Relaxed structures from a DFT study of interstitial H near the interface of amorphous HfO2 on amorphous InGaZn4O7

They can include metastable forms and reference structures, such as a clean host or a free molecule. Learned potentials proposed many of the starting structures, and made any amorphous part.

A periodic cell (Ga11HHf40In11O157Zn44, charge -1), relaxed in r2SCAN:
264
Lattice="11 0 0 0 11 0 0 0 26.5684" pbc="T T T"
O 4.381 8.593 0.139
O 10.968 7.115 0.566
O 2.939 6.47 0.659
In 1.532 2.486 0.835
O 6.765 8.949 0.927
O 9.722 9.487 0.896
Zn 0.177 10.768 1.029
Zn 7.346 7.094 1.117
O 6.174 5.537 1.331
Zn 5.912 1.771 1.442
O 1.333 4.452 1.45
Zn 2.853 8.354 1.46
O 1.837 9.932 1.589
In 7.989 10.489 1.598
O 5.178 10.955 1.552
O 10.893 1.567 2.005
Zn 4.426 6.018 1.971
Zn 3.333 0.025 2.168
Zn 10.181 7.926 2.19
O 7.827 1.423 2.321
O 2.661 1.84 2.472
Zn 5.541 9.116 2.526
O 5.449 3.207 2.626
O 8.925 4.112 2.668
Zn 6.951 4.356 2.696
Ga 9.33 2.347 2.755
O 8.439 7.24 2.781
O 4.234 7.784 2.888
Zn 1.484 5.151 3.198
O 3.466 5.394 3.602
O 7.057 9.935 3.585
Zn 1.008 1.815 3.702
In 3.759 3.197 3.743
O 0.136 6.489 3.652
O 10.269 9.153 3.926
O 4.002 10.561 4.025
In 9.063 5.699 4.116
Zn 5.8 0.207 4.394
O 1.733 3.504 4.425
O 9.986 1.862 4.5
Zn 8.223 8.689 4.473
O 7.116 4.866 4.626
Ga 3.616 7.009 4.627
O 2.202 8.336 4.583
Zn 10.158 10.928 4.716
Ga 0.42 7.935 4.774
O 5.044 2.034 5.037
O 1.285 0.281 5.087
Ga 2.749 10.011 5.176
Zn 6.384 3.339 5.46
O 8.291 7.186 5.667
O 5.058 7.363 5.718
Zn 1.067 4.673 5.898
O 10.066 4.943 5.852
Zn 9.581 3.048 6.091
Zn 6.538 6.127 6.091
O 8.898 10.377 6.09
O 2.402 6.076 6.223
O 6.015 10.802 6.39
Ga 1.2 1.334 6.637
O 0.109 7.924 6.583
O 7.789 2.401 6.714
Zn 4.697 1.269 6.766
Zn 5.33 8.939 6.825
Ga 7.69 0.482 6.936
O 0.486 2.985 6.913
O 5.359 4.482 6.857
O 3.292 9.476 6.897
In 9.475 6.561 7.317
O 2.872 1.115 7.39
Zn 10.2 9.558 7.359
Zn 3.742 5.32 7.47
Zn 2.012 7.659 7.558
O 0.092 0.3 7.692
O 7.633 5.532 7.953
In 6.605 3.656 8.403
O 6.286 8.323 8.419
O 5.265 2.011 8.477
Ga 2.687 10.445 8.485
O 7.709 0.261 8.746
Zn 0.655 3.88 8.705
O 10.7 5.564 8.706
O 9.382 8.391 8.737
O 3.494 6.878 8.777
O 1.457 9.095 8.848
O 2.609 4.152 8.899
Zn 3.332 2.361 9.162
Ga 0.25 0.925 9.432
Zn 5.759 0.558 9.639
In 6.749 6.487 9.598
O 4.213 10.231 9.624
Zn 4.58 8.293 9.682
O 2.053 0.786 9.805
O 10.68 2.599 9.795
In 7.702 9.352 9.83
O 5.365 4.918 9.998
In 10.909 8.949 10.286
Zn 8.313 1.36 10.431
O 7.399 3.126 10.392
In 3.308 5.522 10.443
Ga 10.291 5.92 10.438
O 10.095 10.903 10.378
O 8.45 6.113 10.85
O 6.234 8.04 10.945
O 4.111 2.102 10.963
O 0.553 7.119 11.018
O 6.942 0.009 11.098
Zn 5.599 3.365 11.319
In 3.359 0.02 11.52
O 8.993 8.872 11.515
O 3.759 7.293 11.6
Zn 8.427 4.287 11.656
O 10.452 4.565 11.691
Zn 10.795 2.65 11.756
O 1.574 9.893 11.918
Zn 2.045 8.034 12.072
O 2.398 4.662 12.174
O 9.138 1.605 12.313
Zn 9.455 10.629 12.273
Zn 2.85 2.699 12.404
Zn 8.271 7.372 12.527
Ga 5.2 7.977 12.622
O 4.77 9.805 12.631
O 1.089 1.902 12.937
Zn 6.482 10.759 12.955
O 5.056 3.974 13.081
Zn 0.561 5.492 13.054
O 3.729 1.059 13.382
O 6.542 6.944 13.433
O 8.167 4.094 13.562
O 1.463 7.161 13.681
Zn 1.074 10.878 13.667
O 6.603 1.566 13.765
Zn 3.469 4.937 13.826
O 9.596 6.677 13.815
Ga 8.313 2.27 13.887
O 10.239 9.987 13.918
Zn 6.441 4.963 14.121
Zn 10.764 8.118 14.311
O 7.256 9.556 14.302
O 10.941 4.278 14.544
Zn 4.116 10.332 14.539
O 4.57 8.139 14.622
Hf 4.899 2.242 14.694
O 2.982 3.177 14.73
O 2.267 9.757 14.822
Hf 1.07 2.648 14.96
O 9.373 1.564 15.224
Hf 9.298 5.281 15.33
Hf 2.629 7.765 15.312
O 1.002 0.798 15.543
O 3.021 5.772 15.506
Hf 6.596 7.842 15.527
Hf 8.821 10.306 15.457
O 5.727 3.786 15.646
O 7.354 5.968 15.668
O 4.787 0.666 15.983
O 0.695 7.937 16.094
O 8.538 8.357 16.167
O 8.31 3.817 16.293
O 7.561 0.462 16.566
O 10.334 9.974 16.72
O 1.361 3.355 16.854
Hf 1.377 10.255 16.86
O 5.374 6.567 17.023
O 5.903 9.097 17.023
O 9.929 5.989 17.069
O 2.977 8.761 17.089
Hf 8.699 2.132 17.247
Hf 2.828 4.715 17.227
Hf 6.44 4.723 17.392
Hf 10.23 7.957 17.533
Hf 5.838 0.067 17.663
O 4.404 3.762 17.775
O 1.889 0.72 18.082
Hf 4.487 7.942 18.163
O 10.096 0.994 18.313
O 7.168 2.89 18.335
O 10.086 3.471 18.273
O 2.943 6.284 18.496
Hf 0.773 2.273 18.576
O 0.641 9.19 18.629
O 7.744 6.013 18.716
O 7.408 0.265 19.043
O 8.874 8.679 18.963
O 4.648 9.941 18.958
O 5.123 1.527 19.197
O 2.142 3.899 19.213
Hf 9.504 5.158 19.225
O 0.135 6.658 19.236
H 5.627 4.807 19.274
Hf 9.247 10.636 19.617
Hf 4.236 3.398 19.847
O 5.584 7.494 19.843
Hf 1.698 5.694 20.225
Hf 7.642 7.673 20.231
Hf 7.122 2.027 20.31
O 8.485 3.72 20.495
Hf 1.127 8.955 20.506
Hf 4.35 0.085 20.558
O 0.495 2.076 20.57
O 2.388 10.483 20.678
O 8.893 1.181 20.86
O 10.816 4.703 20.869
O 2.62 7.585 20.851
O 3.311 1.853 21.02
O 8.896 6.429 21.02
O 10.785 10.395 21.038
O 5.785 3.323 21.189
O 3.5 4.955 21.204
O 8.277 9.547 21.299
O 6.13 0.557 21.475
Hf 9.861 2.805 21.632
Hf 4.68 7.388 21.69
Hf 1.604 0.971 21.877
O 4.711 9.463 21.856
O 10.943 7.93 22.039
O 6.694 7.958 22.167
O 1.363 5.838 22.392
Hf 10.126 5.934 22.55
O 5.72 5.862 22.652
Hf 6.602 10.011 22.674
O 7.859 2.538 22.757
O 1.674 3.067 22.91
Hf 9.921 9.856 22.881
O 10.837 1.137 23.039
Hf 6.476 4.038 22.979
O 1.457 9.681 22.973
Hf 2.888 4.532 23.128
O 10.262 3.936 23.302
O 3.605 7.339 23.405
Hf 1.567 7.66 23.418
O 8.238 5.461 23.502
O 8.281 10.858 23.585
O 2.589 0.848 23.697
O 4.583 3.461 23.681
O 8.878 8.204 23.762
Hf 7.088 7.076 24.101
O 5.706 0.621 24.297
O 10.987 6.73 24.508
O 6.086 8.913 24.508
Hf 0.4 2.504 24.556
Hf 7.728 1.474 24.675
O 2.466 5.638 24.832
O 10.73 9.715 24.804
Hf 4.067 1.839 24.894
Hf 1.827 10.42 24.935
O 7.112 3.544 25.014
Zn 9.041 4.159 24.974
O 9.485 2.09 25.231
O 2.136 8.422 25.25
O 5.599 6.119 25.277
O 2.32 2.909 25.503
Hf 3.897 7.138 25.477
Hf 9.859 8.093 25.66
O 3.624 0.01 25.844
O 10.897 4.146 25.798
O 8.187 7.01 25.92
O 0.833 0.87 26.029
Hf 5.54 10.165 26.087
Zn 5.863 4.387 26.294
O 7.256 0.379 26.356
Hf 1.088 5.64 26.391
O 5.014 2.618 26.465

A periodic cell (Ga11HHf40In11O157Zn44, charge +1), relaxed in r2SCAN:
264
Lattice="11 0 0 0 11 0 0 0 26.5684" pbc="T T T"
O 4.399 8.627 0.183
O 10.965 7.124 0.559
O 2.975 6.473 0.675
In 1.471 2.516 0.873
O 6.79 8.972 0.932
O 9.724 9.498 0.879
Zn 7.359 7.111 1.133
Zn 0.162 10.788 1.068
O 6.191 5.557 1.322
O 1.886 9.974 1.438
Zn 5.918 1.807 1.45
O 1.294 4.481 1.494
Zn 2.876 8.366 1.498
O 5.189 10.99 1.547
In 8.003 10.516 1.611
O 10.861 1.57 2.039
Zn 4.444 6.005 1.997
Zn 3.336 0.061 2.165
Zn 10.181 7.924 2.194
O 7.804 1.447 2.333
O 2.633 1.857 2.492
Zn 5.555 9.13 2.534
O 5.388 3.266 2.57
O 8.908 4.129 2.687
Zn 6.932 4.368 2.708
Ga 9.306 2.365 2.795
O 8.438 7.261 2.794
O 4.251 7.794 2.898
Zn 1.476 5.177 3.243
O 3.458 5.417 3.627
O 7.06 9.956 3.592
Zn 0.993 1.841 3.733
O 0.122 6.514 3.658
In 3.742 3.216 3.755
O 10.274 9.181 3.914
O 4.001 10.575 4.012
In 9.053 5.714 4.134
Zn 5.799 0.242 4.383
O 9.97 1.881 4.53
O 1.726 3.526 4.456
Zn 8.227 8.703 4.482
O 7.098 4.885 4.631
Ga 3.624 7.038 4.63
O 2.201 8.355 4.572
Zn 10.157 10.943 4.733
Ga 0.414 7.96 4.776
O 5.045 2.062 5.033
O 1.283 0.299 5.099
Ga 2.751 10.03 5.176
Zn 6.382 3.364 5.483
O 8.287 7.2 5.682
O 5.061 7.38 5.727
Zn 1.059 4.692 5.931
O 10.062 4.965 5.872
Zn 9.575 3.072 6.119
Zn 6.539 6.144 6.106
O 8.903 10.386 6.108
O 2.397 6.098 6.267
O 6.019 10.848 6.385
Ga 1.196 1.356 6.648
O 0.105 7.939 6.583
O 7.78 2.421 6.739
Zn 5.38 8.989 6.746
Zn 4.687 1.308 6.772
Ga 7.701 0.503 6.938
O 0.473 3 6.937
O 5.36 4.5 6.883
O 3.306 9.492 6.89
In 9.479 6.576 7.335
O 2.866 1.133 7.405
Zn 10.212 9.567 7.375
Zn 3.723 5.301 7.484
Zn 2.004 7.668 7.554
O 0.112 0.302 7.71
O 7.639 5.526 7.977
In 6.596 3.651 8.419
O 6.362 8.345 8.351
O 5.242 2.018 8.512
Ga 2.676 10.464 8.47
Zn 0.655 3.889 8.728
O 10.7 5.574 8.741
O 7.715 0.271 8.752
O 3.504 6.9 8.847
O 9.416 8.391 8.757
O 1.475 9.091 8.847
O 2.618 4.148 8.89
Zn 3.329 2.358 9.213
Ga 0.248 0.93 9.446
Zn 4.645 8.361 9.444
Zn 5.762 0.537 9.619
In 6.744 6.459 9.608
O 4.208 10.254 9.598
O 2.052 0.781 9.837
O 10.679 2.601 9.815
In 7.722 9.344 9.799
O 5.355 4.893 10.036
In 10.959 8.943 10.315
Zn 8.279 1.355 10.424
O 7.378 3.12 10.409
In 3.3 5.511 10.447
O 10.116 10.881 10.391
Ga 10.287 5.92 10.473
O 8.435 6.125 10.889
O 6.058 7.995 10.858
O 4.076 2.095 11.055
O 0.543 7.112 11.089
O 6.914 10.982 11.098
Zn 5.581 3.35 11.36
O 8.945 8.867 11.505
In 3.337 10.982 11.528
Zn 8.421 4.268 11.636
O 10.421 4.555 11.732
Zn 10.764 2.629 11.77
O 1.594 9.796 11.933
O 2.287 4.599 12.079
O 3.715 6.884 12.102
Zn 2.076 7.955 12.166
Zn 9.418 10.629 12.245
O 9.082 1.599 12.295
Zn 2.734 2.672 12.386
Zn 8.303 7.39 12.551
Ga 5.173 7.944 12.562
O 4.713 9.732 12.596
Zn 6.386 10.764 12.941
O 1.012 1.828 12.972
Zn 0.577 5.446 13.064
O 5.148 3.997 13.169
O 6.544 7.026 13.425
O 3.695 0.917 13.477
O 8.189 4.103 13.564
Zn 3.499 5.115 13.607
Zn 1.052 10.866 13.686
O 6.538 1.598 13.789
O 1.388 7.124 13.776
Ga 8.265 2.27 13.861
Zn 6.492 5.086 13.942
O 9.533 6.675 13.908
O 10.212 9.967 13.876
Zn 10.749 8.125 14.328
O 7.16 9.567 14.287
O 2.95 3.204 14.388
Zn 4.078 10.242 14.614
Hf 4.793 2.202 14.671
O 10.931 4.29 14.652
O 4.502 8.197 14.739
O 2.168 9.726 14.903
Hf 1.133 2.705 14.973
O 9.298 1.499 15.178
Hf 9.278 5.271 15.361
O 3.109 5.751 15.43
Hf 2.559 7.703 15.409
Hf 8.739 10.305 15.362
Hf 6.495 7.828 15.534
O 0.972 0.875 15.605
O 7.245 5.868 15.61
O 4.774 0.675 16.041
O 5.077 3.74 16.038
O 8.451 8.34 16.146
O 8.209 3.731 16.212
O 0.643 7.894 16.176
O 7.537 0.428 16.559
O 10.262 9.981 16.602
O 1.818 3.325 16.809
Hf 1.308 10.309 16.869
O 5.371 6.564 17.047
O 5.821 9.1 16.99
Hf 3.381 4.624 17.111
Hf 8.742 2.04 17.207
O 9.764 6.033 17.185
O 2.896 8.794 17.201
Hf 6.579 4.628 17.311
Hf 10.104 8.046 17.476
Hf 5.869 0.039 17.681
O 1.966 0.719 18.085
O 10.23 3.505 18.078
Hf 4.41 7.936 18.168
O 10.187 1.026 18.269
O 7.237 2.81 18.31
O 2.971 6.225 18.297
Hf 0.918 2.321 18.517
O 4.881 4.251 18.502
O 0.32 9.44 18.668
O 7.574 5.683 18.757
O 8.764 8.698 18.928
O 7.526 0.267 19.026
O 4.868 9.754 19.09
O 5.082 1.442 19.208
O 2.317 3.805 19.222
Hf 9.489 5.063 19.192
H 6.144 6.34 19.438
O 0.374 6.932 19.371
Hf 9.426 10.63 19.567
O 5.756 7.189 19.811
Hf 4.185 3.219 20.099
Hf 1.867 5.682 20.077
Hf 7.215 1.965 20.318
O 8.628 3.629 20.396
Hf 7.781 7.842 20.435
Hf 1.09 8.764 20.378
O 0.642 2.003 20.528
O 2.862 7.593 20.552
O 2.42 10.315 20.557
Hf 4.371 10.961 20.581
O 10.928 4.69 20.718
O 9.008 1.134 20.845
O 9.014 6.447 20.906
O 5.904 3.409 21.102
O 10.919 10.357 21.074
O 3.349 1.664 21.21
O 3.583 4.988 21.19
O 8.436 9.552 21.329
O 6.176 0.516 21.453
Hf 10.025 2.745 21.583
Hf 4.671 7.427 21.735
Hf 1.599 0.709 21.852
O 4.685 9.468 21.964
O 10.957 8.013 22.09
O 6.69 8.067 22.18
O 1.429 5.982 22.291
Hf 10.248 5.903 22.462
O 5.765 5.919 22.632
O 7.865 2.547 22.682
Hf 6.566 10.112 22.828
Hf 9.923 9.922 22.891
O 10.849 1.159 22.959
O 1.754 3.288 22.986
Hf 6.562 4.088 22.961
O 1.659 9.736 23.029
O 10.316 3.96 23.204
Hf 2.981 4.709 23.152
O 8.296 5.534 23.401
O 3.57 7.272 23.368
Hf 1.523 7.726 23.502
O 4.648 3.504 23.638
O 8.299 10.934 23.583
O 2.362 1.014 23.808
O 8.815 8.333 23.827
Hf 7.122 7.096 24.124
O 5.743 0.583 24.237
Hf 0.567 2.479 24.506
O 10.947 6.732 24.477
O 6.025 8.884 24.55
Hf 7.773 1.548 24.698
O 10.817 9.67 24.766
Hf 4.07 1.914 24.872
Zn 9.169 4.178 24.903
O 2.454 5.705 24.866
O 7.22 3.631 24.966
Hf 1.869 10.447 25.044
O 9.566 2.115 25.118
O 5.604 6.123 25.254
O 2.182 8.425 25.299
Hf 3.924 7.179 25.511
O 2.427 2.926 25.622
O 0.009 4.119 25.741
Hf 9.847 8.112 25.67
O 3.688 0.055 25.786
O 8.197 6.982 25.922
O 0.826 0.899 26.065
Hf 5.568 10.193 26.116
O 7.305 0.395 26.334
Zn 5.94 4.42 26.277
O 5.18 2.6 26.361
Hf 1.111 5.648 26.433

A periodic cell (Ga11HHf40In11O157Zn44, net moment 1 μB), relaxed in r2SCAN:
264
Lattice="11 0 0 0 11 0 0 0 26.5684" pbc="T T T"
O 4.461 8.552 0.067
O 3.024 6.42 0.592
O 0.075 7.16 0.602
In 1.521 2.541 0.836
O 9.744 9.512 0.928
O 6.77 8.99 0.972
Zn 0.159 10.832 1.063
O 6.169 5.589 1.214
Zn 7.351 7.148 1.209
O 1.929 9.97 1.192
Zn 5.888 1.82 1.449
Zn 2.927 8.353 1.392
O 1.306 4.493 1.46
O 5.18 10.997 1.534
In 8 10.521 1.643
O 10.86 1.606 2.006
Zn 4.434 5.981 1.982
Zn 3.314 0.049 2.115
Zn 10.194 7.926 2.233
O 7.782 1.475 2.306
O 2.632 1.847 2.465
O 5.336 3.328 2.494
Zn 5.537 9.152 2.588
O 8.881 4.154 2.651
Zn 6.907 4.389 2.659
Ga 9.291 2.389 2.771
O 8.44 7.282 2.815
O 4.224 7.797 2.837
Zn 1.45 5.187 3.219
O 3.437 5.428 3.598
O 7.051 9.979 3.611
Zn 0.973 1.859 3.708
In 3.727 3.23 3.745
O 0.104 6.524 3.653
O 10.276 9.196 3.925
O 3.986 10.565 3.966
In 9.021 5.723 4.139
Zn 5.776 0.271 4.379
O 1.701 3.542 4.42
O 9.951 1.898 4.503
O 2.185 8.374 4.534
O 7.049 4.912 4.579
Ga 3.591 7.042 4.613
Zn 8.228 8.759 4.554
Zn 10.154 10.964 4.737
Ga 0.408 7.963 4.783
O 5.038 2.084 5.001
O 1.276 0.319 5.074
Ga 2.74 10.043 5.157
Zn 6.383 3.387 5.482
O 8.261 7.208 5.687
O 5.053 7.417 5.664
Zn 1.044 4.71 5.909
O 10.041 4.976 5.863
Zn 9.564 3.079 6.113
Zn 6.506 6.163 6.092
O 8.879 10.373 6.089
O 2.393 6.118 6.227
O 5.992 10.867 6.372
Ga 1.184 1.374 6.63
O 0.097 7.94 6.585
O 7.767 2.429 6.715
Zn 5.354 9.001 6.73
Zn 4.674 1.343 6.757
Ga 7.682 0.511 6.92
O 0.465 3.021 6.917
O 5.343 4.522 6.866
O 3.284 9.499 6.872
In 9.455 6.585 7.34
O 2.852 1.142 7.385
Zn 10.21 9.577 7.373
Zn 3.694 5.303 7.475
Zn 1.986 7.683 7.55
O 0.07 0.337 7.681
O 7.62 5.536 7.969
O 6.334 8.356 8.333
In 6.58 3.664 8.415
O 5.215 2.038 8.503
Ga 2.659 10.481 8.455
O 7.691 0.286 8.736
Zn 0.63 3.902 8.715
O 10.679 5.587 8.743
O 9.398 8.409 8.75
O 3.465 6.916 8.832
O 1.438 9.124 8.825
O 2.593 4.166 8.875
Zn 3.305 2.378 9.205
Ga 0.217 0.947 9.426
Zn 4.618 8.374 9.419
Zn 5.738 0.548 9.6
In 6.714 6.468 9.598
O 4.181 10.268 9.59
O 2.023 0.799 9.818
O 10.653 2.619 9.81
In 7.698 9.357 9.782
O 5.318 4.912 10.039
In 10.936 8.961 10.31
Zn 8.249 1.375 10.413
O 7.345 3.137 10.421
In 3.262 5.528 10.443
O 10.09 10.901 10.383
Ga 10.262 5.931 10.474
O 6.021 8.013 10.843
O 8.408 6.141 10.887
O 4.04 2.121 11.05
O 0.522 7.127 11.081
O 6.888 10.998 11.088
Zn 5.544 3.373 11.361
In 3.305 0.005 11.517
O 8.916 8.882 11.499
Zn 8.389 4.286 11.64
O 10.387 4.567 11.737
Zn 10.737 2.638 11.764
O 1.563 9.813 11.931
O 2.251 4.615 12.084
O 3.678 6.892 12.12
Zn 2.038 7.968 12.174
Zn 9.378 10.644 12.234
O 9.053 1.615 12.294
Zn 2.699 2.689 12.388
Zn 8.268 7.402 12.539
Ga 5.139 7.961 12.534
O 4.673 9.747 12.597
Zn 6.344 10.793 12.927
O 0.979 1.839 12.982
Zn 0.553 5.449 13.063
O 5.114 4.024 13.183
O 6.501 7.048 13.417
O 3.67 0.949 13.467
O 8.16 4.123 13.578
Zn 3.457 5.146 13.617
Zn 1.01 10.883 13.677
O 6.503 1.623 13.785
O 1.336 7.135 13.779
Ga 8.232 2.287 13.851
O 9.485 6.69 13.907
O 10.167 9.996 13.88
Zn 6.46 5.105 13.959
Zn 10.694 8.144 14.317
O 7.114 9.598 14.28
O 2.915 3.229 14.391
Zn 4.029 10.268 14.596
Hf 4.762 2.25 14.667
O 10.907 4.297 14.655
O 4.452 8.219 14.76
O 2.124 9.748 14.896
Hf 1.101 2.709 14.985
O 9.266 1.541 15.181
Hf 9.246 5.272 15.349
Hf 2.51 7.724 15.414
Hf 8.686 10.353 15.354
O 3.058 5.77 15.461
Hf 6.455 7.849 15.506
O 0.918 0.883 15.631
O 7.225 5.9 15.608
O 4.718 0.706 16.016
O 5.053 3.761 16.072
O 8.396 8.372 16.131
O 0.567 7.965 16.164
O 8.166 3.776 16.255
O 7.489 0.48 16.546
O 10.169 10.026 16.631
O 1.81 3.31 16.815
Hf 1.237 10.274 16.859
O 5.357 6.563 17.017
O 5.818 9.124 16.983
Hf 3.361 4.634 17.13
Hf 8.703 2.067 17.221
O 9.751 6.042 17.161
O 2.816 8.757 17.201
Hf 6.564 4.716 17.374
Hf 9.993 8.063 17.456
Hf 5.794 0.084 17.646
O 1.901 0.666 18.097
O 10.217 3.506 18.07
Hf 4.44 7.961 18.135
O 10.096 1.023 18.331
O 7.211 2.835 18.34
O 2.965 6.216 18.365
Hf 0.871 2.277 18.506
O 4.866 4.279 18.541
O 0.231 9.394 18.658
O 7.617 5.761 18.803
O 4.62 9.915 18.916
O 7.449 0.246 19.023
O 8.694 8.6 18.996
O 5.038 1.471 19.191
O 2.281 3.764 19.213
Hf 9.522 5.09 19.192
O 0.308 6.841 19.381
Hf 9.303 10.573 19.593
O 5.613 7.598 19.784
Hf 4.134 3.162 20.07
Hf 1.83 5.635 20.086
Hf 7.178 1.956 20.308
O 8.617 3.612 20.414
Hf 7.607 7.617 20.403
Hf 1.001 8.733 20.364
O 0.615 1.944 20.517
Hf 4.319 10.948 20.546
O 2.359 10.266 20.595
O 10.931 4.62 20.728
O 2.714 7.552 20.694
O 8.951 1.103 20.884
H 5.837 5.168 20.861
O 9.026 6.374 20.929
O 5.835 3.309 21.118
O 10.833 10.303 21.073
O 3.309 1.623 21.211
O 3.517 4.899 21.222
O 6.135 0.477 21.41
O 8.286 9.461 21.364
Hf 10.027 2.721 21.557
O 6.055 5.741 21.613
Hf 4.64 7.448 21.589
Hf 1.569 0.675 21.869
O 4.684 9.44 21.911
O 10.962 7.957 22.095
O 1.377 5.875 22.321
O 6.639 7.916 22.323
Hf 10.218 5.88 22.464
O 7.758 2.539 22.703
Hf 6.611 10.038 22.725
O 1.634 3.145 22.904
Hf 9.945 9.907 22.923
O 10.813 1.098 22.967
Hf 6.612 4.112 22.957
Hf 2.864 4.572 23.142
O 1.581 9.703 23.057
O 10.211 3.946 23.202
O 3.666 7.134 23.31
O 8.183 5.58 23.396
Hf 1.598 7.661 23.425
O 4.655 3.566 23.612
O 8.296 10.903 23.57
O 2.376 0.944 23.816
O 8.946 8.322 23.881
O 5.752 0.61 24.213
Hf 7.281 7.213 24.284
Hf 0.531 2.401 24.517
O 0.025 6.751 24.518
O 6.156 8.95 24.566
Hf 7.734 1.499 24.689
Hf 4.104 1.888 24.816
O 2.463 5.662 24.82
O 5.675 6.029 24.935
O 10.826 9.755 24.855
O 7.261 3.621 24.979
Zn 9.179 4.097 24.959
O 9.55 2.06 25.122
Hf 1.899 10.403 25.09
O 2.271 8.366 25.214
Hf 3.974 7.088 25.427
O 2.439 2.943 25.527
O 0.02 4.098 25.717
Hf 9.972 8.157 25.742
O 3.724 0.064 25.783
O 8.293 7.062 26.042
O 0.862 0.926 26.068
Hf 5.586 10.197 26.116
Zn 5.957 4.401 26.229
O 7.321 0.372 26.334
O 5.185 2.587 26.319
Hf 1.131 5.65 26.39
